Relaxed structures: P42/mnm GeO2(100) on Pnma AlO2H(100)

1 cell of GeO2(100) on 1 of AlO2H(100), with [001] along [010]; the film is strained by −0.9% and −1.4% in the plane and +1.2% along its normal. The learned potential PET-MAD placed the film on the substrate, for up to three pairs of terminations. DFT then relaxed up to 6 Å on each side of the interface, with the rest of the substrate held and the rest of the film rigid, and the same atoms of each slab alone.

The interface (8 Al, 8 Ge, 8 H and 32 O atoms), relaxed in r2SCAN+rVV10:
56
Lattice="2.834 0 0 0 4.3595 0 0 0 50.4" pbc="T T F"
O 0.71 0.562 7.129
H 0.71 1.529 7.095
Al 2.126 4.172 8.134
O 0.709 3.039 8.543
O 2.126 0.897 9.575
Al 0.709 1.977 10.045
H 2.124 3.987 10.579
O 2.126 3.042 10.9
O 0.709 1.313 11.918
H 0.709 0.367 12.26
Al 2.126 2.384 12.755
O 0.709 3.457 13.269
O 2.126 1.278 14.246
Al 0.709 0.204 14.76
H 2.126 2.547 15.255
O 2.126 3.492 15.596
O 0.709 0.867 16.607
H 0.709 1.812 16.948
Al 2.126 4.155 17.444
O 0.709 3.082 17.957
O 2.126 0.902 18.935
Al 0.709 1.976 19.448
H 2.126 3.992 19.944
O 2.126 3.047 20.285
O 0.709 1.31 21.291
H 0.709 0.37 21.617
Al 2.126 2.374 22.15
O 0.709 3.435 22.671
O 2.126 1.247 23.602
Al 0.709 0.22 24.112
H 2.126 2.557 24.901
O 2.126 3.531 25.049
O 0.709 1.015 25.91
Ge 2.126 0.169 26.77
O 0.709 3.556 27.544
O 2.126 1.412 28.174
Ge 0.709 2.317 28.982
O 2.126 3.196 29.821
O 0.708 1.013 30.365
Ge 2.125 0.147 31.207
O 0.708 3.67 32.081
O 2.126 1.491 32.558
Ge 0.709 2.326 33.433
O 2.126 3.164 34.306
O 0.708 0.984 34.784
Ge 2.125 0.147 35.658
O 0.708 3.67 36.532
O 2.126 1.491 37.008
Ge 0.709 2.326 37.884
O 2.125 3.186 38.734
O 0.71 1.005 39.265
Ge 2.127 0.143 40.111
O 0.709 3.572 40.918
O 2.127 1.319 41.564
Ge 0.707 2.398 42.331
O 2.124 2.932 43.307

The strained slab of P42/mnm GeO2(100) alone (8 Ge and 16 O atoms), relaxed in r2SCAN+rVV10:
24
Lattice="2.834 0 0 0 4.3595 0 0 0 30.72" pbc="T T F"
O 0.708 0.778 6.608
Ge 2.126 0.239 7.58
O 0.709 3.519 8.348
O 2.124 1.412 8.991
Ge 0.708 2.341 9.796
O 2.125 3.206 10.643
O 0.708 1.028 11.175
Ge 2.125 0.166 12.022
O 0.708 3.689 12.896
O 2.125 1.51 13.373
Ge 0.708 2.345 14.248
O 2.125 3.183 15.121
O 0.708 1.003 15.599
Ge 2.125 0.166 16.473
O 0.708 3.689 17.347
O 2.125 1.51 17.823
Ge 0.708 2.345 18.698
O 2.125 3.205 19.548
O 0.709 1.024 20.08
Ge 2.126 0.161 20.925
O 0.709 3.591 21.733
O 2.127 1.338 22.378
Ge 0.707 2.417 23.145
O 2.123 2.95 24.122
